Relaxed structures: amorphous SiO2/HfO2 with an oxide layer of 75% Na and 25% Zr

Each slab has the added oxide between SiO2 below and HfO2 above. Learned potentials melted, quenched and relaxed it. DFT then relaxed only its middle, for up to 12 steps.

A slab (Hf24Na6O103Si24Zr2), relaxed in r2SCAN:
159
Lattice="10.5 0 0 0 10.5 0 0 0 29" pbc="T T F"
O 7.487 4.775 5.484
O 4.785 4.361 5.594
O 6.222 2.207 5.756
O 9.976 4.324 5.918
O 9.567 6.902 5.949
O 2.153 3.563 5.954
Si 6.265 3.812 6.043
O 0.274 1.742 6.243
Si 8.825 5.439 6.247
O 1.538 8.068 6.17
O 9.984 9.557 6.338
O 6.051 10.086 6.316
O 8.296 1.01 6.41
Si 0.625 3.317 6.488
Si 3.409 4.463 6.476
O 2.889 5.972 6.498
O 4.306 8.141 6.574
Si 6.728 1.001 6.74
Si 10.488 8.053 6.688
Si 9.77 0.587 6.831
Si 2.859 7.511 6.938
Si 5.507 8.925 7.32
O 6.395 3.799 7.663
O 8.242 5.737 7.734
O 6.797 7.999 7.758
O 0.604 3.731 8.042
O 3.838 4.085 8.011
O 0.049 7.833 8.339
O 9.853 0.628 8.438
O 6.477 1.127 8.368
O 2.609 7.785 8.522
Si 7.15 6.618 8.551
O 4.895 9.647 8.638
Si 5.287 4.387 8.672
O 5.663 5.964 8.739
Si 1.265 8.297 9.338
O 1.395 9.916 9.446
Si 5.92 0.137 9.506
Si 0.833 3.512 9.676
Si 0.193 0.46 9.785
O 7.759 6.945 9.964
O 0.766 1.931 10.134
Na 4.403 7.779 10.077
O 7.15 9.782 10.118
O 5.003 3.844 10.162
O 2.262 4.087 10.259
O 10.077 4.303 10.315
O 5.084 0.825 10.648
O 1.231 7.703 10.816
O 9.713 10.228 10.851
Si 3.643 3.86 11.126
Si 8.223 9.825 11.362
O 8.201 3.028 11.638
Si 7.581 6.896 11.567
Si 9.307 4.229 11.759
O 3.506 2.434 11.868
O 5.976 6.744 11.854
O 8.526 5.679 12.046
Si 4.686 1.353 12.148
O 3.457 7.496 12.092
O 8.152 8.347 12.062
O 3.975 5.008 12.216
O 7.764 0.455 12.382
Si 1.84 7.851 12.367
Si 4.559 6.457 12.721
Si 7.55 2.028 12.774
O 5.925 2.191 12.765
O 1.882 9.419 12.827
O 10.391 4.058 12.916
O 4.259 0.059 12.994
O 1.056 6.897 13.355
Si 2.884 10.226 13.899
Na 0.625 2.161 14.12
O 8.22 2.312 14.153
O 4.834 6.646 14.256
Zr 10.145 5.54 14.429
O 2.384 1.048 14.555
O 8.307 4.958 14.778
O 3.214 9.126 15.086
Na 6.064 4.985 15.229
Hf 8.691 3.174 15.913
O 0.028 4.341 15.92
O 10.466 6.902 15.912
O 10.38 9.547 15.884
Na 8.546 8.301 16.028
O 10.082 1.766 16.078
Zr 4.85 7.918 16.093
O 6.678 7.043 16.237
Hf 1.377 8.356 16.264
O 3.096 7.021 16.491
Na 3.333 0.829 16.746
O 7.229 2.091 16.739
Hf 10.195 0.401 17.425
O 5.247 9.646 17.41
O 8.452 4.534 17.627
O 5.188 4.759 17.74
Hf 10.408 5.677 17.721
O 1.645 10.004 17.66
O 1.714 4.917 17.844
O 8.335 10.084 17.778
O 5.042 7.179 18.025
Hf 6.461 0.864 18.062
O 0.993 7.504 18.136
Hf 6.912 6.174 18.154
O 8.803 7.154 18.221
O 4.718 1.874 18.273
Hf 3.365 5.883 18.285
O 9.928 2.027 18.772
Na 1.501 3.196 19.325
Hf 5.245 3.476 19.329
Hf 8.674 3.405 19.403
Hf 4.993 8.701 19.388
Hf 8.412 8.79 19.371
Hf 1.727 8.901 19.421
O 6.978 2.24 19.475
O 3.219 7.472 19.579
O 6.776 7.563 19.633
O 10.129 4.856 19.703
O 10.297 9.686 19.73
O 3.547 4.565 19.832
O 6.882 4.799 19.797
O 3.402 10.006 19.847
O 6.695 10.048 19.791
O 1.587 3.558 21.492
O 5.09 3.555 21.491
O 8.584 3.557 21.489
O 1.591 8.808 21.496
O 5.085 8.806 21.49
O 8.586 8.806 21.493
O 1.587 0.836 21.688
O 5.085 0.834 21.689
O 8.587 0.833 21.687
O 1.588 6.086 21.687
O 5.088 6.083 21.684
O 8.588 6.085 21.687
Hf 3.337 4.971 21.973
Hf 6.836 4.971 21.973
Hf 10.337 4.973 21.974
Hf 3.336 10.221 21.978
Hf 6.835 10.222 21.975
Hf 10.337 10.223 21.977
Hf 1.587 2.309 23.077
Hf 5.086 2.309 23.077
Hf 8.586 2.309 23.074
Hf 1.589 7.557 23.079
Hf 5.088 7.558 23.075
Hf 8.587 7.558 23.078
O 3.338 3.604 23.449
O 10.334 3.605 23.448
O 6.834 8.855 23.449
O 3.335 1.162 23.503
O 6.837 1.163 23.499
O 10.336 1.164 23.502
O 6.837 3.606 23.451
O 3.338 6.41 23.5
O 6.838 6.412 23.499
O 10.338 6.412 23.501
O 3.34 8.853 23.455
O 10.336 8.854 23.452

A slab (Hf24Na6O103Si24Zr2), relaxed in r2SCAN:
159
Lattice="10.5 0 0 0 10.5 0 0 0 28" pbc="T T F"
O 8.751 1.072 5.054
O 0.899 1.515 5.171
O 9.747 3.645 5.262
O 7.981 8.925 5.332
O 6.188 0.344 5.532
O 9.071 6.394 5.538
O 3.649 1.097 5.586
Si 9.928 2.061 5.642
Si 7.746 10.481 5.771
O 7.373 4.471 5.91
Si 8.949 4.845 6.043
Si 2.13 1.106 6.169
Si 8.864 7.868 6.213
O 10.311 8.581 6.292
Si 5.07 1.144 6.384
O 5.533 2.681 6.551
O 1.906 10.106 6.746
Si 6.373 3.944 7.061
O 9.815 1.931 7.271
O 2.064 2.247 7.303
O 8.029 0.079 7.377
O 5.334 5.141 7.402
Si 0.784 9.171 7.429
O 9.45 4.824 7.6
O 8.181 7.773 7.698
O 4.922 0.519 7.884
O 1.421 7.861 8.115
Si 9.256 0.728 8.21
O 7.304 3.575 8.355
O 10.433 10.126 8.441
O 3.167 4.187 8.551
Si 4.35 5.271 8.67
O 3.718 6.763 8.75
Si 2.384 2.801 8.766
Si 8.489 4.566 8.882
Si 2.183 7.041 9.248
O 7.727 5.891 9.346
Si 7.916 7.478 9.273
Si 4.54 0.768 9.45
O 3.224 1.715 9.591
O 1.212 5.781 9.578
O 8.967 1.35 9.668
O 1.101 3.11 9.658
O 5.122 4.905 10.016
O 6.54 7.964 10.025
O 5.765 1.539 10.153
O 9.439 4.278 10.156
O 9.125 8.011 10.233
Si 0.552 4.482 10.313
O 4.022 9.971 10.254
O 2.473 7.94 10.523
Si 9.021 1.311 11.328
Si 3.491 8.889 11.338
Na 1.813 1.021 11.604
Si 5.025 4.9 11.619
Si 6.266 7.618 11.62
O 8.76 10.242 11.637
Si 6.057 1.961 11.71
Si 9.008 8.68 11.742
O 7.671 2.079 11.851
O 0.891 4.616 11.859
O 4.83 8.261 11.996
O 10.247 1.909 12.134
O 5.656 3.514 12.123
O 3.526 5.067 12.133
O 6.095 6.051 12.06
O 7.627 8.065 12.399
O 2.43 9.369 12.483
O 10.336 8.403 12.604
O 5.219 1.062 12.685
Si 2.048 5.256 12.818
O 1.887 6.842 12.825
Na 7.938 4.266 12.867
O 2.636 2.368 13.119
Si 1.352 8.3 13.227
O 1.732 4.611 14.228
O 1.038 0.41 14.33
Hf 4.209 2.02 14.256
Zr 0.922 2.318 14.276
O 1.414 8.385 14.816
O 8.462 3.836 14.934
O 3.837 0.277 14.954
O 6.223 2.053 15.055
O 4.3 3.853 15.381
Hf 8.183 1.663 15.659
Zr 2.207 9.996 15.76
O 2.094 2.482 15.889
Na 5.819 9.66 15.851
O 10.114 2.138 16.017
Na 9.732 8.473 16.125
Hf 2.443 4.661 16.181
O 8.227 10.328 16.203
O 0.426 5.491 16.415
Hf 8.849 4.925 16.531
O 8.239 6.856 16.647
Hf 5.745 3.205 16.697
O 3.458 6.246 16.848
O 0.987 0.079 17.247
O 3.853 9.386 17.157
O 7.435 2.02 17.407
O 6.955 4.618 17.369
O 4.443 2.138 17.654
Hf 0.586 2.258 17.852
O 0.707 7.747 17.869
O 6.578 9.101 17.934
O 1.823 3.995 17.994
O 9.788 3.901 18.076
Hf 3.799 7.514 18.378
Hf 7.616 7.453 18.44
Hf 7.721 0.136 18.478
Hf 0.599 5.792 18.494
Hf 3.97 0.333 18.687
O 9.017 9.029 18.782
Hf 0.625 9.421 18.886
O 9.626 1.181 19.016
O 2.282 1.387 19.144
O 5.671 6.885 19.07
Na 7.896 3.646 19.177
Na 3.594 3.693 19.212
O 9.26 6.351 19.193
O 2.624 9.095 19.21
O 5.891 0.838 19.256
O 2.426 6.356 19.262
O 0.609 5.13 20.823
O 4.101 5.122 20.82
O 7.602 5.124 20.818
O 0.601 10.379 20.818
O 4.103 10.374 20.816
O 7.607 10.373 20.816
O 0.604 2.407 21.009
O 4.104 2.4 21.013
O 7.606 2.4 21.012
O 4.104 7.649 21.015
O 7.606 7.65 21.013
O 0.606 7.656 21.012
Hf 2.352 1.289 21.298
Hf 5.853 1.287 21.3
Hf 9.356 1.288 21.302
Hf 2.354 6.537 21.307
Hf 5.854 6.536 21.303
Hf 9.356 6.539 21.302
Hf 0.605 3.873 22.404
Hf 4.103 3.872 22.404
Hf 7.605 3.871 22.402
Hf 0.605 9.126 22.402
Hf 4.105 9.123 22.4
Hf 7.606 9.123 22.401
O 2.352 2.724 22.828
O 5.855 2.724 22.826
O 9.356 2.724 22.829
O 2.354 5.166 22.783
O 5.853 5.165 22.776
O 9.352 5.165 22.774
O 2.354 7.977 22.831
O 5.855 7.975 22.827
O 9.356 7.974 22.829
O 2.353 10.418 22.771
O 5.854 10.415 22.773
O 9.353 10.416 22.777

A slab (Hf24Na6O103Si24Zr2), relaxed in r2SCAN:
159
Lattice="10.5 0 0 0 10.5 0 0 0 29" pbc="T T F"
O 8.5 3.417 5.122
O 6.526 1.433 5.641
Si 7.221 2.867 6.042
O 3.839 0.305 6.21
O 5.876 3.805 6.255
Si 9.366 3.855 6.512
Si 5.399 0.698 6.607
O 0.466 3.497 6.732
O 9.153 5.465 6.664
O 6.089 9.77 6.875
O 1.533 9.385 7.062
Si 2.679 0.043 7.358
O 8.234 2.994 7.394
O 3.312 3.668 7.355
O 7.688 7.738 7.452
O 1.906 1.447 7.59
Si 4.943 3.433 7.566
Si 1.785 3.06 7.657
O 5.182 1.82 7.797
Si 8.811 6.591 7.785
O 10.291 7.312 7.977
Si 6.584 8.789 8.042
Si 1.046 8.331 8.24
O 5.672 4.279 8.745
O 2.461 7.602 8.684
O 5.242 8.067 8.665
O 3.459 9.999 8.704
O 8.081 5.749 8.983
O 7.314 9.8 9.091
O 1.367 3.552 9.153
Si 3.756 8.474 9.236
O 0.505 9.265 9.454
Si 6.855 4.881 9.738
O 0.168 1.43 10.065
Na 1.921 5.55 10.405
Si 1.157 2.62 10.5
O 7.608 3.734 10.617
Si 0.091 10.37 10.551
Si 7.568 9.655 10.703
O 5.931 5.702 10.806
O 3.737 8.637 10.823
O 2.553 2.045 11.017
O 9.142 10.009 11.063
O 6.824 0.523 11.16
O 7.173 8.311 11.371
O 4.247 3.836 11.585
O 0.716 3.695 11.66
O 1.166 10.274 11.729
O 3.552 6.343 11.801
Si 4.837 5.311 11.951
O 4.548 1.141 12.237
Si 3.632 2.454 12.166
Si 7.77 3.527 12.242
Si 3.597 7.919 12.263
Si 6.119 0.979 12.498
O 9.115 2.697 12.646
Na 8.596 7.249 12.65
O 6.637 2.489 12.789
O 7.893 4.965 12.946
O 2.154 8.234 12.948
Si 0.04 3.292 13.139
Si 1.45 9.685 13.187
O 4.721 8.375 13.298
O 5.257 5.446 13.457
O 3.066 2.685 13.675
O 6.45 10.377 13.673
O 0.652 1.956 13.821
O 2.487 0.123 13.992
O 0.032 9.657 13.967
Na 8.822 0.744 14.154
O 0.09 4.494 14.173
Si 5.991 8.864 14.209
O 7.129 7.688 14.326
Si 2.115 1.635 14.498
Zr 6.827 5.451 14.711
O 10.377 7.389 14.958
O 6.799 3.586 15.162
Si 10.285 8.905 15.438
Hf 0.014 5.627 15.834
O 5.639 8.947 15.783
O 8.755 9.311 15.886
O 2.056 1.676 16.081
O 8.391 6.104 16.115
Na 3.521 7.823 16.172
O 8.422 1.346 16.288
O 5.649 6.227 16.269
O 1.85 6.173 16.392
O 0.913 9.423 16.462
Hf 7.274 7.846 16.62
Hf 6.828 2.404 16.68
O 5.225 1.313 16.832
Hf 1.726 0.468 17.651
O 0.098 4.855 17.709
Hf 8.674 0.039 17.808
O 6.643 3.972 17.98
O 3.562 4.29 18.042
Hf 5.233 5.513 18.114
O 9.044 8.378 18.123
O 6.801 9.475 18.064
O 3.386 9.758 18.145
Hf 1.893 5.548 18.321
O 10.411 0.683 18.393
Zr 5.22 0.278 18.508
O 6.711 6.889 18.485
Na 8.659 5.543 18.613
O 3.793 6.864 18.639
O 7.361 1.46 18.66
O 2.363 1.781 18.969
O 1.372 7.223 19.324
Na 0.005 2.869 19.633
Hf 3.161 8.45 19.739
O 5.048 1.799 19.814
Hf 6.869 3.086 19.841
Hf 3.442 3.168 19.769
Hf 7.241 8.294 19.841
Hf 10.243 8.334 19.804
O 1.856 4.427 20.134
O 5.128 9.281 20.149
O 8.495 4.053 20.222
O 5.237 4.468 20.154
O 1.542 9.574 20.211
O 8.629 9.784 20.196
O 8.765 7.111 20.332
O 3.377 3.175 21.89
O 6.874 3.178 21.893
O 10.38 3.182 21.889
O 3.379 8.426 21.881
O 6.879 8.43 21.886
O 10.378 8.432 21.889
O 3.38 0.453 22.084
O 6.881 0.458 22.078
O 10.38 0.458 22.076
O 3.378 5.7 22.077
O 6.88 5.705 22.08
O 10.377 5.709 22.087
Hf 1.625 4.59 22.372
Hf 5.128 4.586 22.371
Hf 8.629 4.592 22.374
Hf 1.629 9.84 22.367
Hf 5.13 9.84 22.368
Hf 8.63 9.841 22.368
Hf 3.379 1.923 23.474
Hf 6.88 1.923 23.474
Hf 10.38 1.925 23.47
Hf 3.38 7.174 23.465
Hf 6.88 7.176 23.469
Hf 10.379 7.179 23.474
O 1.625 3.217 23.846
O 8.631 3.217 23.844
O 1.631 8.469 23.84
O 5.128 8.468 23.839
O 8.628 8.471 23.842
O 1.628 0.775 23.896
O 5.132 0.777 23.895
O 8.63 0.775 23.896
O 5.125 3.219 23.85
O 1.631 6.028 23.898
O 5.129 6.027 23.891
O 8.627 6.029 23.902

A slab (Hf24Na6O103Si24Zr2), relaxed in r2SCAN:
159
Lattice="10.5 0 0 0 10.5 0 0 0 28" pbc="T T F"
O 1.021 2.878 5.202
O 8.848 3.365 5.181
O 9.662 0.844 5.332
O 8.934 8.699 5.329
O 3.728 3.622 5.367
O 1.872 5.429 5.388
O 8.555 5.945 5.411
O 5.6 1.878 5.67
Si 10.038 2.383 5.721
O 6.349 4.383 5.663
Si 2.183 3.877 5.797
Si 7.954 4.515 5.928
O 3.03 7.819 6.015
Si 5.149 3.364 6.115
Si 9.135 7.288 6.13
Si 8.817 10.15 6.064
O 4.617 9.996 6.184
O 7.244 10.468 6.18
Si 1.817 6.752 6.343
O 0.26 7.228 6.308
Si 5.798 0.552 6.56
Si 4.233 8.568 6.85
O 5.679 7.827 7.045
O 10.024 2.492 7.349
O 2.139 3.711 7.418
O 8.171 4.303 7.543
O 8.223 7.359 7.489
O 9.385 9.998 7.565
O 4.959 3.397 7.743
O 2.187 6.271 7.855
O 5.723 0.973 8.142
Si 6.803 7.678 8.214
Si 9.48 3.697 8.291
O 0.044 4.913 8.394
Si 1.66 4.864 8.45
O 3.749 8.803 8.364
O 1.15 9.013 8.362
Si 10.202 9.527 8.846
Si 5.335 2.346 8.946
O 6.292 6.412 9.097
Si 2.465 8.854 9.3
O 7.108 8.857 9.338
O 10.263 0.416 9.704
O 9.25 2.957 9.705
O 9.606 8.319 9.783
O 6.542 2.894 9.877
O 4.103 2.063 9.981
O 2.103 4.724 9.971
O 2.53 10.159 10.237
O 2.416 7.596 10.349
Si 10.111 1.833 10.496
Si 8.156 8.483 10.552
Si 6.16 6.423 10.714
O 1.05 2.496 10.792
O 7.599 7.101 11.216
O 4.971 7.423 11.179
Si 1.68 3.917 11.336
O 5.872 4.976 11.298
Si 6.57 3.478 11.43
Na 0.322 6.835 11.548
Si 3.962 2.211 11.608
Si 3.422 7.436 11.663
O 8.529 9.506 11.727
Si 2.37 10.166 11.844
O 9.492 1.402 11.937
O 3.086 3.49 12.002
O 5.453 2.467 12.198
O 0.784 9.999 12.193
O 3.207 0.954 12.34
O 7.837 3.567 12.319
O 0.775 4.742 12.348
O 3.18 8.875 12.443
Si 9.691 10.392 12.488
O 3.026 6.222 12.565
Na 8.433 5.214 13.892
O 0.487 7.219 13.896
Na 6.941 2.246 14.054
O 9.463 10.277 14.052
Zr 1.809 5.658 14.169
Na 0.689 1.766 14.59
Na 3.401 8.87 14.677
O 2.118 3.832 14.963
O 8.583 7.391 15.08
Hf 10.295 8.664 15.095
O 3.042 6.782 15.211
O 1.546 10.149 15.202
O 7.067 4.042 15.319
Na 5.152 5.321 15.258
O 0.901 8.176 16.706
O 6.407 1.593 16.792
O 3.624 1.821 16.842
O 1.081 1.904 16.791
O 1.164 5.421 16.782
O 8.914 1.801 16.913
Zr 7.918 7.151 16.901
O 9.112 9.149 16.861
Hf 2.306 0.216 16.958
Hf 7.697 3.492 17.036
Hf 2.325 3.574 16.994
O 3.706 5.162 17.042
O 8.913 5.251 16.993
O 3.531 8.922 16.965
Hf 2.522 6.964 17.212
O 6.524 8.8 17.193
O 6.269 6.092 17.304
Hf 7.624 0.096 17.453
Hf 5.016 1.832 18.37
Hf 10.304 1.873 18.415
O 6.222 3.564 18.431
Hf 10.358 5.308 18.422
O 0.96 10.48 18.437
Hf 5.002 5.181 18.523
Hf 10.42 8.723 18.478
Hf 4.918 9.017 18.454
O 0.995 3.614 18.589
O 1.111 7.028 18.845
O 8.951 7.182 18.797
O 3.685 0.136 18.869
O 6.194 0.151 18.865
O 3.716 3.491 18.923
O 8.998 3.542 18.911
O 3.98 7.11 18.851
O 8.964 0.128 18.964
O 4.887 1.843 20.584
O 10.134 1.84 20.565
O 4.885 5.341 20.584
O 10.134 5.335 20.569
O 4.887 8.837 20.583
O 10.135 8.84 20.566
O 2.359 1.839 20.771
O 7.606 1.836 20.768
O 2.36 5.335 20.774
O 7.605 5.337 20.762
O 2.361 8.84 20.773
O 7.606 8.836 20.759
Hf 8.723 0.086 21.045
Hf 8.723 3.587 21.047
Hf 8.725 7.087 21.046
Hf 3.475 0.09 21.066
Hf 3.477 3.587 21.07
Hf 3.478 7.088 21.067
Hf 0.882 1.836 22.154
Hf 6.142 1.835 22.166
Hf 0.886 5.334 22.156
Hf 6.142 5.336 22.163
Hf 0.886 8.838 22.154
Hf 6.144 8.834 22.161
O 4.846 0.09 22.538
O 10.09 0.092 22.52
O 4.848 3.591 22.543
O 10.092 3.586 22.521
O 4.846 7.088 22.543
O 10.093 7.088 22.521
O 2.031 0.087 22.587
O 7.29 0.081 22.58
O 2.034 3.584 22.591
O 7.29 3.588 22.579
O 2.033 7.087 22.583
O 7.291 7.087 22.577

A slab (Hf24Na6O103Si24Zr2), relaxed in r2SCAN:
159
Lattice="10.5 0 0 0 10.5 0 0 0 29" pbc="T T F"
O 0.058 4.29 5.503
O 0.013 8.662 5.495
O 9.067 2.102 5.612
O 8.322 10.027 5.574
O 1.52 6.485 5.746
O 8.272 7.332 5.769
O 2.578 8.879 5.835
O 6.614 1.457 5.893
O 2.605 4.09 5.868
O 8.034 4.657 5.965
Si 9.034 8.709 6.145
Si 8.101 0.973 6.248
Si 9.26 3.594 6.172
Si 1.323 4.971 6.243
Si 1.286 8.006 6.223
O 4.821 10.1 6.258
O 4.25 2.17 6.352
O 4.728 7.453 6.389
Si 5.319 1.043 6.748
O 4.949 4.838 6.691
Si 3.943 8.838 6.685
Si 3.852 3.66 6.781
Si 8.076 6.075 6.772
Si 5.199 6.271 7.395
O 6.773 6.34 7.656
O 9.481 3.463 7.789
O 1.049 8.034 7.836
O 9.126 8.83 7.769
O 8.233 0.871 7.871
O 1.112 4.947 7.871
O 9.29 6.03 7.854
O 5.707 0.946 8.339
O 3.523 3.583 8.341
O 3.565 8.89 8.264
Si 10.117 4.784 8.493
O 4.507 6.543 8.842
Si 10.39 8.672 8.772
Si 7.152 0.854 9.09
O 1.491 1.993 9.117
O 0.209 10.208 9.079
Na 7.561 7.65 9.538
Si 3.988 7.958 9.517
Si 2.83 2.753 9.586
O 7.26 9.981 9.954
Si 0.64 0.919 10.064
O 9.928 4.88 10.063
O 10.048 7.79 10.067
O 3.854 1.671 10.242
O 7.352 2.063 10.162
O 7.243 5.572 10.239
O 5.148 8.668 10.362
O 9.873 1.831 10.525
O 2.821 7.517 10.501
Na 5.272 4.748 10.58
O 2.503 3.818 10.77
Si 8.561 5.169 10.954
Si 6.222 9.584 11.2
O 1.396 0.264 11.273
Si 8.534 2.248 11.295
Si 10.334 7.417 11.648
O 5.611 0.482 11.757
Si 4.255 1.421 11.82
O 8.475 3.796 11.808
O 1.063 6.366 11.875
O 9.025 6.425 11.98
Si 2.607 6.9 12.006
O 6.965 8.614 12.202
O 4.4 3.018 12.335
Si 3.032 3.978 12.33
O 3.537 5.57 12.293
O 10.459 8.649 12.611
O 8.371 1.422 12.67
O 3.312 0.686 12.839
O 2.743 8.061 13.078
Zr 1.696 9.959 13.188
O 1.94 3.699 13.444
Na 10.44 4.956 13.427
Zr 7.954 7.699 13.834
O 0.247 0.868 13.876
Si 9.277 1.622 14.038
O 9.813 3.113 14.358
O 8.551 9.281 14.578
O 9.358 6.483 14.723
O 2.439 10.031 15.032
Na 6.224 0.459 15.114
Hf 1.249 2.503 15.101
O 6.498 7.459 15.172
O 8.393 1.2 15.312
Na 3.112 7.663 15.431
O 3.187 2.307 15.54
Na 7.531 3.561 16.089
O 0.433 8.873 16.332
O 1.637 6.171 16.405
Hf 10.294 6.96 16.39
Hf 9.205 10.005 16.362
O 0.425 1.004 16.452
O 5.268 4.425 16.601
O 0.884 3.427 16.782
O 6.062 1.961 17.009
O 7.038 9.892 16.959
Hf 2.011 10.198 16.991
Hf 4.203 2.606 17.13
Hf 6.846 7.886 17.064
O 8.794 8.07 17.235
O 2.907 8.579 17.621
O 3.643 0.651 17.837
O 7.21 5.939 17.794
O 9.965 5.598 17.889
Hf 1.578 5.038 18.068
O 9.061 0.432 18.151
Hf 0.008 1.925 18.294
O 8.664 3.026 18.334
O 3.473 4.197 18.299
Hf 5.214 5.358 18.263
O 5.184 7.488 18.256
Hf 7.206 1.065 18.381
O 1.164 0.342 18.959
Hf 8.453 4.926 19.013
Hf 4.134 9.225 19.003
O 1.109 3.381 19.22
O 5.758 10.407 19.217
O 6.345 4.005 19.306
O 1.513 6.289 19.604
O 7.555 1.296 20.389
O 2.835 9.385 20.542
O 10.206 1.649 20.571
O 9.851 4.853 20.653
O 7.72 5.984 20.778
O 7.892 8.815 20.834
O 4.303 5.198 20.894
O 5.208 8.572 20.976
Hf 0.811 3.367 21.14
Hf 1.096 0.022 21.175
Hf 5.795 3.68 21.161
Hf 6.237 10.418 21.243
O 5.1 1.758 21.316
Hf 0.703 6.629 21.397
O 0.245 8.598 21.512
O 2.123 1.918 21.667
Hf 6.374 7.101 21.923
Hf 8.794 1.603 22.086
O 1.739 4.824 22.146
O 7.428 3.098 22.207
Hf 8.583 4.911 22.303
Hf 3.582 8.738 22.378
Hf 8.967 8.882 22.544
O 6.305 5.174 22.609
O 2.286 7.151 22.605
O 10.115 0.153 22.696
Hf 3.709 1.508 22.749
O 9.891 3.291 22.729
Hf 3.593 5.411 22.709
O 7.617 0.059 22.751
O 9.666 6.571 22.789
O 2.388 10.3 22.908
O 4.901 10.319 22.869
O 4.671 7.124 23.142
O 4.04 3.458 23.224
O 7.433 7.859 23.316

A slab (Hf24Na6O103Si24Zr2), relaxed in r2SCAN:
159
Lattice="10.5 0 0 0 10.5 0 0 0 28" pbc="T T F"
O 4.976 3.59 5.088
O 7.311 4.863 5.139
O 5.118 6.359 5.148
O 6.064 8.851 5.2
O 5.819 0.955 5.289
O 8.28 0.032 5.42
O 8.697 2.614 5.394
O 0.345 1.408 5.466
O 3.318 1.573 5.566
Si 5.746 4.946 5.604
Si 4.845 2.131 5.84
O 3.46 8.271 5.803
Si 6.719 10.214 5.825
O 9.864 5.05 5.897
Si 5.002 7.804 5.877
Si 9.296 1.217 5.97
Si 8.514 4.124 5.951
Si 1.825 1.175 6.144
O 1.703 10.051 6.149
O 1.164 7.209 6.355
Si 2.095 8.552 6.63
Si 0.31 5.913 6.929
O 5.679 4.941 7.237
O 5.481 2.404 7.35
O 1.847 2.175 7.432
O 7.958 3.794 7.448
O 5.318 7.782 7.477
O 6.62 9.999 7.462
O 9.252 0.925 7.599
O 1.253 4.799 7.661
Si 6.4 3.652 7.921
O 9.771 6.56 7.954
O 2.117 8.838 8.228
Si 1.799 3.466 8.41
Si 5.643 9.071 8.411
O 8.858 8.914 8.628
O 4.357 10.012 8.729
Si 8.997 0.015 8.961
Si 9.567 7.59 9.16
Si 2.857 9.817 9.311
O 0.596 2.879 9.405
O 3.021 3.719 9.381
O 6.549 3.916 9.523
O 2.275 0.782 9.56
Na 9.228 4.438 9.593
O 10.346 0.283 9.776
O 6.107 8.279 9.753
O 8.441 6.812 9.982
O 0.376 7.855 9.995
O 7.828 0.265 10.08
Si 0.907 1.435 10.169
Si 7.164 7.434 10.713
O 2.721 8.97 10.689
Si 3.417 3.654 10.99
O 4.539 4.826 10.989
Si 6.122 4.487 11.051
Si 1.386 8.152 11.215
O 6.502 6.102 11.3
O 3.998 2.261 11.427
Na 4.316 7.185 11.441
O 2.05 6.738 11.561
O 0.898 1.704 11.715
O 9.545 4.667 11.683
Si 7.606 10.239 11.682
O 7.513 8.591 11.759
O 6.541 3.409 12.13
O 2.303 4.206 12.053
O 6.378 0.542 12.24
Na 8.674 2.506 12.204
O 0.659 8.968 12.354
O 8.983 0.013 12.515
Si 2.223 5.679 12.804
Hf 5.117 1.963 13.157
Si 9.921 4.881 13.189
Si 10.046 9.579 13.414
O 0.836 5.628 13.609
O 3.515 6.21 13.576
O 3.26 0.975 13.703
Hf 1.362 1.814 13.701
O 10.127 3.314 13.893
O 4.485 3.535 14.172
O 8.802 5.499 14.2
O 9.409 8.375 14.205
O 0.365 0.2 14.274
O 6.146 6.519 14.689
Na 4.684 8.382 14.654
O 5.609 1.092 14.997
O 6.824 8.994 14.973
Zr 4.7 5.263 15.167
Zr 7.914 7.355 15.244
O 1.976 2.397 15.422
Hf 8.957 3.806 15.607
O 7.029 3.64 15.671
Hf 3.577 1.118 15.823
Hf 6.71 10.395 16.335
O 3.163 5.866 16.436
Na 1.413 4.388 16.458
O 4.512 9.776 16.514
Na 0.272 0.388 16.691
O 9.656 2.35 16.722
O 9.801 5.173 16.712
O 8.661 9.821 16.702
O 4.355 2.478 16.97
O 5.417 5.195 17.112
O 8.045 7.15 17.278
O 2.444 0.76 17.52
Hf 6.161 3.331 17.475
O 7.159 1.54 17.672
O 6.545 9.317 18.164
Hf 3.797 5.479 18.322
O 2.372 4.012 18.407
O 7.694 4.063 18.468
Hf 9.052 5.604 18.492
Hf 8.582 8.984 18.484
Hf 4.571 9.291 18.459
Hf 8.918 2.21 18.574
Hf 3.194 2.254 18.67
O 9.642 0.327 19.005
O 4.434 7.356 18.99
O 4.808 3.753 19.108
O 10.046 3.872 19.126
O 9.831 7.442 19.077
O 4.616 0.61 19.153
O 3.407 2.155 20.724
O 8.658 2.151 20.723
O 3.409 5.648 20.718
O 8.657 5.653 20.718
O 3.407 9.164 20.716
O 8.655 9.163 20.714
O 5.933 2.15 20.912
O 0.682 2.153 20.922
O 5.931 5.646 20.919
O 0.679 5.65 20.915
O 5.929 9.149 20.915
O 0.68 9.155 20.912
Hf 4.814 0.4 21.204
Hf 10.064 0.403 21.207
Hf 4.814 3.897 21.209
Hf 10.066 3.9 21.21
Hf 4.82 7.398 21.205
Hf 10.067 7.403 21.202
Hf 7.397 2.147 22.305
Hf 2.151 2.151 22.309
Hf 7.402 5.647 22.304
Hf 2.152 5.65 22.301
Hf 2.151 9.155 22.299
Hf 7.402 9.152 22.301
O 0.998 0.4 22.733
O 3.44 0.403 22.678
O 6.247 0.4 22.73
O 8.689 0.4 22.679
O 1.001 3.904 22.736
O 3.442 3.902 22.682
O 6.25 3.896 22.734
O 8.69 3.902 22.678
O 1.005 7.403 22.724
O 3.444 7.404 22.671
O 6.255 7.398 22.73
O 8.694 7.404 22.671
